Relaxed crystal structures

SrYPt2As2 (P63/mmc), relaxed in r2SCAN:
{"group": "P6_3/mmc", "cell": {"a": 4.263, "c": 16.768}, "sites": [["Sr", "2b", 0, 0, 0.25], ["Y", "2a", 0, 0, 0], ["Pt", "4f", "1/3", "2/3", 0.1111], ["As", "4f", "1/3", "2/3", 0.6195]]}

La5Y (P63/mmc), relaxed in r2SCAN:
{"group": "P6_3/mmc", "cell": {"a": 3.723, "c": 36.245}, "sites": [["Y", "2b", 0, 0, 0.25], ["La", "2a", 0, 0, 0], ["La", "4f", "1/3", "2/3", 0.0841], ["La", "4f", "1/3", "2/3", 0.6692]]}

YSc2S3 (P63/mmc), relaxed in r2SCAN:
{"group": "P6_3/mmc", "cell": {"a": 3.719, "c": 18.954}, "sites": [["Y", "2a", 0, 0, 0], ["S", "2b", 0, 0, 0.25], ["S", "4f", "1/3", "2/3", 0.0894], ["Sc", "4f", "1/3", "2/3", 0.6654]]}

La3Y2C (P63/mmc), relaxed in r2SCAN:
{"group": "P6_3/mmc", "cell": {"a": 3.665, "c": 31.273}, "sites": [["C", "2a", 0, 0, 0], ["La", "2b", 0, 0, 0.25], ["Y", "4f", "1/3", "2/3", 0.0427], ["La", "4f", "1/3", "2/3", 0.6524]]}

La3Y2C (P63/mmc), relaxed in PBEsol:
{"group": "P6_3/mmc", "cell": {"a": 3.581, "c": 30.326}, "sites": [["C", "2a", 0, 0, 0], ["La", "2b", 0, 0, 0.25], ["Y", "4f", "1/3", "2/3", 0.044], ["La", "4f", "1/3", "2/3", 0.6541]]}

SrYAl2Si2 (P63/mmc), relaxed in r2SCAN:
{"group": "P6_3/mmc", "cell": {"a": 4.182, "c": 17.841}, "sites": [["Y", "2a", 0, 0, 0], ["Sr", "2b", 0, 0, 0.25], ["Al", "4f", "1/3", "2/3", 0.1232], ["Si", "4f", "1/3", "2/3", 0.6086]]}

LiLa4Y (P63/mmc), relaxed in r2SCAN:
{"group": "P6_3/mmc", "cell": {"a": 3.722, "c": 35.553}, "sites": [["Li", "2a", 0, 0, 0], ["Y", "2b", 0, 0, 0.25], ["La", "4f", "1/3", "2/3", 0.0796], ["La", "4f", "1/3", "2/3", 0.6655]]}

La4YTh (P63/mmc), relaxed in r2SCAN:
{"group": "P6_3/mmc", "cell": {"a": 3.683, "c": 36.326}, "sites": [["Y", "2b", 0, 0, 0.25], ["Th", "2a", 0, 0, 0], ["La", "4f", "1/3", "2/3", 0.0792], ["La", "4f", "1/3", "2/3", 0.6693]]}

La3Y2N (P63/mmc), relaxed in r2SCAN:
{"group": "P6_3/mmc", "cell": {"a": 3.581, "c": 30.757}, "sites": [["N", "2a", 0, 0, 0], ["La", "2b", 0, 0, 0.25], ["Y", "4f", "1/3", "2/3", 0.0429], ["La", "4f", "1/3", "2/3", 0.6512]]}
